Relaxed structures from a DFT study of Te on As's site at the Ga core of the 90° Shockley partial in GaAs (F-43m)

They can include metastable forms and reference structures, such as a clean host or a free molecule. Learned potentials proposed many of the starting structures, and made any amorphous part.

The defect in the dipole's cell (As287Ga288Te, charge +1), relaxed in r2SCAN:
576
Lattice="19.6274 -19.6999 0.0151 21.968 19.6999 -0.0305 0 0 16.0337" pbc="T T T"
As 15.68 -13.535 0.009
As 22.621 -13.537 0.006
Ga 18.002 -12.713 0.01
As 10.979 -10.261 0.019
As 17.972 -10.252 0.007
Ga 20.292 -9.435 0.006
As 20.33 -6.976 0.006
As 27.202 -6.99 -0.001
Ga 15.721 -6.152 0.008
Ga 22.648 -6.151 0.002
Ga 29.506 -6.203 0.019
As 22.773 -3.691 0.001
As 29.563 -3.745 0.012
Ga 3.798 -2.86 0.012
Ga 25.092 -2.862 -0.007
As 18.548 -0.416 0.001
Ga 1.098 0.418 0.019
Ga 7.878 0.422 0.043
As 35.444 2.824 0.003
As 21.148 2.876 -0.004
Ga 23.479 3.711 -0.007
Ga 37.755 3.707 -0.013
Ga 16.644 3.753 -0.002
As 30.6 6.102 0.03
As 16.71 6.186 0.005
As 23.584 6.165 -0.003
Ga 32.938 6.949 -0.002
Ga 19.005 6.992 -0.003
Ga 25.912 6.976 0.001
As 12.132 9.409 -0.014
As 19.022 9.437 0.002
As 25.944 9.437 -0.003
Ga 14.428 10.202 0.026
Ga 21.319 10.264 -0.007
Ga 28.268 10.257 0.008
As 21.278 12.719 -0.01
As 28.239 12.723 -0.008
Ga 16.686 13.461 -0.01
Ga 23.579 13.544 -0.014
As 23.466 15.999 -0.023
Ga 18.845 16.797 -0.021
As 3.441 -0.411 0.074
Ga 30.587 3.616 0.085
As 14.403 12.641 0.068
Ga 31.873 -3.019 0.216
Ga 13.893 0.622 0.256
As 32.43 -0.629 0.725
Ga 11.651 0.609 1.295
As 34.722 -0.619 1.741
Te 12.261 -3.564 1.83
As 28.794 -0.476 1.948
Ga 24.337 0.429 1.932
As 10.967 2.927 1.89
Ga 8.701 7.012 1.942
As 16.979 -16.817 2.011
Ga 19.284 -15.985 2.014
As 19.169 -13.533 2.012
As 26.042 -13.502 1.987
Ga 14.472 -12.754 2.016
Ga 21.475 -12.714 2.009
As 14.469 -10.27 2.01
As 21.44 -10.259 2.007
As 28.305 -10.258 1.987
Ga 30.614 -9.51 2
Ga 9.804 -9.422 2.03
Ga 16.806 -9.444 2.015
Ga 23.742 -9.432 2.006
As 30.605 -7.083 2.008
As 16.855 -6.973 2.021
As 23.771 -6.98 2.006
As 9.794 -6.927 2.018
Ga 12.173 -6.264 1.958
Ga 19.193 -6.151 2.013
Ga 26.076 -6.174 2.001
As 5.016 -3.666 2.025
As 19.322 -3.691 2.018
As 26.171 -3.718 1.998
Ga 35.104 -3.039 2.007
Ga 21.66 -2.854 2.002
Ga 28.474 -2.934 2.013
Ga 14.956 -2.74 1.998
As 21.983 -0.407 1.985
Ga 17.543 0.441 2.037
Ga 39.267 0.43 1.97
As 4.231 2.876 1.996
As 17.729 2.888 2.005
As 24.641 2.875 1.987
Ga 34.154 3.569 2.008
Ga 20.034 3.71 2.004
Ga 27.012 3.669 1.997
Ga 6.484 3.76 1.958
Ga 13.209 3.821 1.966
As 27.086 6.137 2
As 34.101 6.07 1.995
As 13.269 6.237 2
As 20.132 6.161 2.003
Ga 29.433 6.934 2.041
Ga 15.574 6.983 2.01
Ga 22.44 6.992 2.002
As 15.58 9.418 2.025
As 22.472 9.448 2.001
As 29.452 9.421 2.014
Ga 17.869 10.239 2.008
Ga 24.786 10.273 2.001
As 17.83 12.686 2.006
As 24.759 12.734 1.995
Ga 20.113 13.522 1.995
Ga 27.074 13.572 2
As 20 15.975 1.983
Ga 22.278 16.817 1.979
As 21.953 19.273 1.983
Ga 32.89 -6.306 2.115
Ga 7.324 -2.767 2.06
As 15.241 -0.334 2.068
Ga 4.636 0.43 2.063
As 31.709 2.77 2.138
As 32.854 -3.875 2.24
As 7.027 -0.321 2.196
Ga 31.036 0.395 2.455
As 11.746 -0.336 3.643
As 38.071 -0.431 3.912
Ga 27.651 0.405 3.903
Ga 35.689 0.412 3.878
Ga 9.853 3.805 3.92
As 9.845 6.234 3.938
As 20.436 -16.822 4.017
Ga 22.726 -15.992 4.02
As 15.676 -13.546 4.016
As 22.616 -13.542 4.013
Ga 18 -12.722 4.015
Ga 24.907 -12.72 4.006
As 10.98 -10.271 4.029
As 17.974 -10.262 4.015
As 24.864 -10.274 4.007
Ga 27.16 -9.479 3.997
Ga 13.31 -9.422 4.017
Ga 20.294 -9.442 4.011
As 20.334 -6.984 4.013
As 27.159 -7.045 4.005
As 13.342 -6.93 4.017
Ga 29.468 -6.336 4.011
Ga 22.647 -6.152 4.008
Ga 15.702 -6.124 4.02
Ga 8.666 -6.01 4.042
As 29.461 -3.921 4.001
As 36.234 -3.771 4.031
As 22.769 -3.697 4.005
As 8.664 -3.494 4.039
Ga 3.774 -2.872 4.018
Ga 25.083 -2.874 3.999
Ga 18.212 -2.843 4.035
As 3.437 -0.419 4.016
As 25.353 -0.421 3.974
Ga 1.119 0.423 3.993
Ga 20.892 0.427 4.025
As 28.151 2.828 4.025
As 14.284 2.875 3.957
As 21.162 2.877 4.004
As 35.414 2.855 3.996
As 7.569 3.004 3.986
Ga 16.583 3.687 4.004
Ga 23.494 3.707 3.997
Ga 37.752 3.696 3.978
As 16.681 6.14 4.012
As 23.598 6.167 4.001
Ga 32.94 6.934 4.009
Ga 12.135 7.017 4.002
Ga 18.982 6.962 4.006
Ga 25.927 6.988 4.002
As 12.128 9.443 4.009
As 19.01 9.414 4.007
As 25.968 9.459 4.001
Ga 14.437 10.192 4.038
Ga 21.307 10.251 4.005
Ga 28.298 10.299 4.012
As 21.269 12.706 3.999
As 28.301 12.786 3.999
Ga 16.686 13.479 4.018
Ga 23.569 13.533 3.996
As 23.449 15.987 3.985
Ga 18.847 16.817 3.979
As 15.831 -3.654 4.076
Ga 11.092 -2.671 4.067
As 18.543 -0.399 4.081
Ga 14.057 0.406 4.067
Ga 30.571 3.608 4.133
As 30.595 6.094 4.073
As 14.421 12.62 4.078
Ga 31.67 -3.047 4.243
Ga 8.063 0.618 4.29
As 31.156 -0.642 4.771
Ga 10.296 0.627 5.339
As 28.854 -0.624 5.762
As 34.775 -0.483 5.926
Ga 39.245 0.418 5.926
As 10.938 2.939 5.907
As 16.957 -16.826 6.016
Ga 19.268 -15.997 6.019
As 19.159 -13.541 6.022
As 26.042 -13.502 6.023
Ga 14.51 -12.713 6.022
Ga 21.467 -12.723 6.019
As 21.431 -10.267 6.019
As 28.308 -10.26 6
As 14.491 -10.246 6.016
Ga 30.609 -9.485 6.029
Ga 9.814 -9.403 6.033
Ga 16.821 -9.429 6.018
Ga 23.733 -9.443 6.01
As 30.603 -7.056 6.038
As 16.861 -6.967 6.017
As 23.757 -6.994 6.014
As 9.822 -6.907 6.036
Ga 19.198 -6.154 6.016
Ga 26.062 -6.203 6.011
Ga 12.163 -6.063 6.021
As 26.131 -3.757 6.012
As 4.985 -3.699 6.016
As 19.342 -3.699 6.025
As 12.237 -3.571 6.04
Ga 28.429 -3.028 5.986
Ga 21.674 -2.861 6.016
Ga 35.077 -2.947 6.017
Ga 7.281 -2.802 6.032
As 21.999 -0.414 6.021
Ga 24.316 0.441 6
As 4.23 2.88 6.011
As 17.7 2.87 6.013
As 24.625 2.885 6.01
Ga 13.232 3.719 5.973
Ga 20.019 3.691 6.005
Ga 26.98 3.7 6.002
Ga 34.234 3.686 6.038
Ga 6.493 3.76 6.017
As 20.124 6.149 6.009
As 34.154 6.149 6.013
As 13.256 6.165 5.991
As 27.078 6.16 6.014
Ga 8.707 7.002 5.96
Ga 15.555 6.96 6.018
Ga 22.436 6.977 6.004
Ga 29.42 6.97 6.049
As 15.574 9.4 6.038
As 22.468 9.435 6.006
As 29.454 9.449 6.023
Ga 17.868 10.22 6.012
Ga 24.781 10.257 6.005
As 17.837 12.665 6.01
As 24.747 12.716 5.998
Ga 20.114 13.528 6.001
Ga 27.059 13.547 5.999
As 20.001 15.986 5.988
Ga 22.281 16.827 5.988
As 21.97 19.286 5.962
Ga 32.898 -6.294 6.092
Ga 14.651 -2.763 6.073
As 6.742 -0.394 6.093
Ga 4.46 0.419 6.054
Ga 17.341 0.428 6.075
As 32.866 -3.86 6.173
As 14.942 -0.321 6.207
As 31.908 2.822 6.152
Ga 32.55 0.44 6.461
As 10.194 -0.383 7.639
Ga 10.805 -2.768 7.933
As 25.514 -0.42 7.94
Ga 27.906 0.418 7.898
Ga 35.928 0.389 7.881
Ga 9.867 3.78 7.928
As 20.427 -16.824 8.025
Ga 22.717 -15.994 8.024
As 15.681 -13.535 8.03
As 22.621 -13.537 8.022
Ga 18.001 -12.711 8.029
Ga 24.903 -12.677 8.014
As 10.98 -10.253 8.041
As 17.971 -10.25 8.028
As 24.878 -10.234 8.015
Ga 13.313 -9.42 8.018
Ga 20.292 -9.435 8.024
Ga 27.182 -9.437 8.003
As 20.329 -6.976 8.027
As 27.202 -6.99 8.016
As 13.357 -6.944 7.996
Ga 22.647 -6.152 8.021
Ga 29.506 -6.203 8.035
Ga 8.586 -6.113 8.04
Ga 15.706 -6.139 8.021
As 36.225 -3.797 8.004
As 8.496 -3.657 8.036
As 15.839 -3.683 8.019
As 22.775 -3.692 8.023
As 29.564 -3.745 8.029
Ga 3.796 -2.862 8.031
Ga 18.201 -2.863 8.022
Ga 25.094 -2.862 8.013
As 18.542 -0.421 8.021
As 38.222 -0.438 7.963
Ga 1.096 0.417 8.036
Ga 20.864 0.426 8.003
As 35.444 2.825 8.02
As 7.626 2.884 7.996
As 21.146 2.874 8.013
As 28.188 2.858 7.983
As 14.362 3.004 8.007
Ga 23.477 3.71 8.011
Ga 37.755 3.707 8.005
Ga 16.644 3.754 8.018
As 30.602 6.105 8.048
As 9.838 6.21 7.961
As 16.712 6.187 8.022
As 23.583 6.164 8.014
Ga 12.137 6.981 7.992
Ga 19.005 6.992 8.015
Ga 25.912 6.977 8.019
Ga 32.938 6.955 8.017
As 12.132 9.411 8.003
As 19.023 9.437 8.019
As 25.946 9.438 8.015
Ga 14.429 10.203 8.042
Ga 21.319 10.264 8.01
Ga 28.27 10.261 8.028
As 21.277 12.719 8.006
As 28.241 12.726 8.011
Ga 16.686 13.461 8.007
Ga 23.578 13.544 8.004
As 23.464 15.998 7.994
Ga 18.844 16.797 7.995
As 3.438 -0.413 8.091
Ga 7.902 0.406 8.072
Ga 30.588 3.619 8.102
As 14.403 12.642 8.085
Ga 31.873 -3.019 8.232
Ga 13.888 0.626 8.293
As 32.43 -0.629 8.741
Ga 11.642 0.617 9.317
As 34.722 -0.619 9.758
As 12.245 -3.568 9.866
Ga 24.335 0.429 9.95
As 10.968 2.936 9.909
As 16.98 -16.818 10.027
Ga 19.283 -15.985 10.03
As 19.169 -13.533 10.028
As 26.042 -13.501 10.002
Ga 14.471 -12.747 10.033
Ga 21.475 -12.714 10.025
As 14.467 -10.262 10.027
As 21.441 -10.26 10.024
As 28.304 -10.254 10.004
Ga 30.614 -9.509 10.017
Ga 9.813 -9.39 10.047
Ga 16.802 -9.433 10.033
Ga 23.743 -9.433 10.023
As 30.606 -7.082 10.024
As 16.842 -6.963 10.039
As 23.772 -6.981 10.023
As 9.826 -6.896 10.033
Ga 19.181 -6.151 10.031
Ga 26.077 -6.175 10.018
Ga 12.174 -6.05 9.962
As 5.014 -3.667 10.04
As 19.312 -3.69 10.037
As 26.174 -3.718 10.015
Ga 35.105 -3.038 10.024
Ga 21.651 -2.855 10.02
Ga 28.476 -2.933 10.03
Ga 14.689 -2.801 9.999
As 28.795 -0.475 9.966
As 21.979 -0.407 10.002
Ga 17.507 0.416 10.05
Ga 39.266 0.43 9.986
As 4.232 2.875 10.012
As 17.72 2.871 10.021
As 24.64 2.875 10.004
Ga 34.154 3.571 10.025
Ga 20.024 3.701 10.021
Ga 27.012 3.671 10.014
Ga 6.484 3.76 9.972
Ga 13.21 3.825 9.983
As 27.089 6.14 10.017
As 34.101 6.073 10.012
As 13.27 6.241 10.017
As 20.129 6.155 10.02
Ga 8.699 7.017 9.958
Ga 15.575 6.985 10.026
Ga 22.436 6.988 10.019
As 15.581 9.419 10.042
As 22.471 9.445 10.017
As 29.461 9.432 10.031
Ga 17.87 10.239 10.024
Ga 24.784 10.272 10.017
As 17.829 12.686 10.023
As 24.756 12.732 10.011
Ga 20.113 13.522 10.012
Ga 27.07 13.572 10.016
As 19.997 15.975 9.999
Ga 22.274 16.817 9.994
As 21.951 19.273 9.999
Ga 32.89 -6.305 10.132
Ga 7.331 -2.786 10.078
As 15.215 -0.394 10.078
Ga 4.636 0.428 10.077
Ga 29.436 6.944 10.058
As 7.019 -0.334 10.212
As 31.709 2.772 10.155
As 32.854 -3.874 10.256
Ga 31.037 0.396 10.471
As 11.756 -0.355 11.644
Ga 11.18 -2.741 11.905
As 38.071 -0.431 11.93
Ga 27.651 0.406 11.919
Ga 35.689 0.413 11.895
Ga 9.85 3.816 11.932
As 20.435 -16.822 12.032
Ga 22.725 -15.992 12.034
As 15.677 -13.547 12.029
As 22.616 -13.542 12.029
Ga 17.999 -12.72 12.03
Ga 24.906 -12.719 12.021
As 10.981 -10.264 12.041
As 17.973 -10.26 12.029
As 24.865 -10.274 12.024
Ga 27.16 -9.478 12.014
Ga 13.303 -9.392 12.022
Ga 20.293 -9.442 12.027
As 20.331 -6.984 12.027
As 27.159 -7.045 12.022
As 13.324 -6.899 12.001
Ga 29.469 -6.336 12.028
Ga 22.646 -6.153 12.024
Ga 15.681 -6.108 12.04
Ga 8.662 -5.998 12.037
As 29.463 -3.921 12.018
As 36.234 -3.771 12.048
As 22.771 -3.698 12.017
As 15.781 -3.641 12.05
As 8.689 -3.49 12.043
Ga 3.765 -2.874 12.026
Ga 25.084 -2.874 12.014
Ga 18.17 -2.843 12.036
As 3.433 -0.419 12.029
As 25.353 -0.421 11.99
Ga 1.116 0.423 12.008
Ga 20.882 0.425 12.04
As 28.151 2.829 12.041
As 14.286 2.875 11.971
As 21.159 2.875 12.02
As 35.414 2.856 12.012
As 7.567 3.009 12
Ga 16.583 3.687 12.017
Ga 23.491 3.705 12.012
Ga 37.752 3.696 11.993
As 16.682 6.139 12.028
As 9.843 6.243 11.954
As 23.597 6.166 12.017
Ga 32.94 6.941 12.024
Ga 12.135 7.019 12.018
Ga 18.981 6.962 12.022
Ga 25.926 6.988 12.018
As 12.128 9.445 12.026
As 19.01 9.413 12.023
As 25.968 9.458 12.017
Ga 21.306 10.25 12.021
Ga 28.297 10.301 12.025
As 21.268 12.705 12.016
As 28.3 12.786 12.013
Ga 16.687 13.479 12.035
Ga 23.566 13.532 12.011
As 23.443 15.986 11.999
Ga 18.847 16.817 11.996
As 18.532 -0.403 12.093
Ga 14.055 0.405 12.06
Ga 30.571 3.61 12.149
As 30.596 6.097 12.089
Ga 14.438 10.193 12.054
As 14.421 12.621 12.095
Ga 31.671 -3.046 12.26
Ga 8.054 0.62 12.289
As 31.156 -0.641 12.788
Ga 10.297 0.633 13.306
As 28.854 -0.624 13.778
As 34.775 -0.482 13.943
Ga 39.245 0.418 13.943
As 10.938 2.94 13.911
As 16.957 -16.826 14.032
Ga 19.268 -15.997 14.035
As 19.16 -13.541 14.037
As 26.04 -13.498 14.039
Ga 14.51 -12.713 14.033
Ga 21.468 -12.723 14.036
As 21.431 -10.267 14.035
As 28.308 -10.259 14.018
As 14.49 -10.245 14.015
Ga 30.609 -9.485 14.046
Ga 9.813 -9.405 14.044
Ga 16.82 -9.428 14.032
Ga 23.733 -9.443 14.026
As 16.859 -6.965 14.026
As 23.758 -6.994 14.03
As 9.82 -6.91 14.036
Ga 19.196 -6.153 14.03
Ga 26.062 -6.204 14.028
Ga 12.159 -6.062 14.017
As 26.131 -3.757 14.028
As 4.972 -3.701 14.022
As 19.339 -3.698 14.016
As 12.228 -3.568 13.989
Ga 28.429 -3.028 14.003
Ga 21.672 -2.861 14.023
Ga 35.077 -2.947 14.035
Ga 7.263 -2.805 14.005
As 21.997 -0.414 14.034
Ga 24.315 0.441 14.014
As 4.227 2.881 14.026
As 17.7 2.87 14.028
As 24.625 2.885 14.025
Ga 13.232 3.72 13.982
Ga 20.019 3.691 14.021
Ga 26.98 3.699 14.018
Ga 6.488 3.765 14.028
As 20.124 6.148 14.026
As 34.154 6.149 14.026
As 13.256 6.166 14.006
As 27.077 6.16 14.03
Ga 8.706 7.003 13.978
Ga 15.555 6.96 14.033
Ga 22.435 6.977 14.021
As 22.467 9.434 14.023
As 29.453 9.448 14.038
Ga 17.867 10.22 14.028
Ga 24.78 10.256 14.02
As 17.837 12.665 14.027
As 24.745 12.715 14.014
Ga 20.113 13.528 14.018
Ga 27.058 13.545 14.009
As 20.001 15.986 14.005
Ga 22.28 16.827 14.005
As 21.97 19.286 13.98
As 30.603 -7.056 14.056
Ga 32.898 -6.294 14.109
Ga 14.649 -2.758 14.069
As 6.738 -0.393 14.097
Ga 4.456 0.42 14.065
Ga 17.341 0.428 14.088
Ga 34.234 3.686 14.054
Ga 29.42 6.969 14.065
As 15.574 9.4 14.055
As 32.867 -3.86 14.19
As 14.941 -0.319 14.211
As 31.908 2.822 14.168
Ga 32.551 0.44 14.478
As 10.178 -0.325 15.625
Ga 10.666 -2.708 15.714
Ga 27.905 0.417 15.914
Ga 35.928 0.388 15.898
Ga 9.869 3.773 15.936
As 20.426 -16.824 16.042
Ga 22.716 -15.993 16.041
Ga 24.902 -12.677 16.032
As 24.877 -10.234 16.033
Ga 13.319 -9.447 16.023
Ga 27.182 -9.437 16.022
As 13.368 -6.97 15.984
Ga 8.587 -6.13 16.033
As 36.225 -3.797 16.021
As 8.442 -3.671 16.033
As 15.875 -3.69 15.999
Ga 18.236 -2.861 16.023
As 25.513 -0.42 15.955
As 38.223 -0.438 15.981
Ga 20.87 0.428 16.017
As 7.62 2.894 16.009
As 28.187 2.856 15.999
As 14.358 3.004 16.022
As 9.839 6.205 15.977
Ga 12.137 6.979 16.008
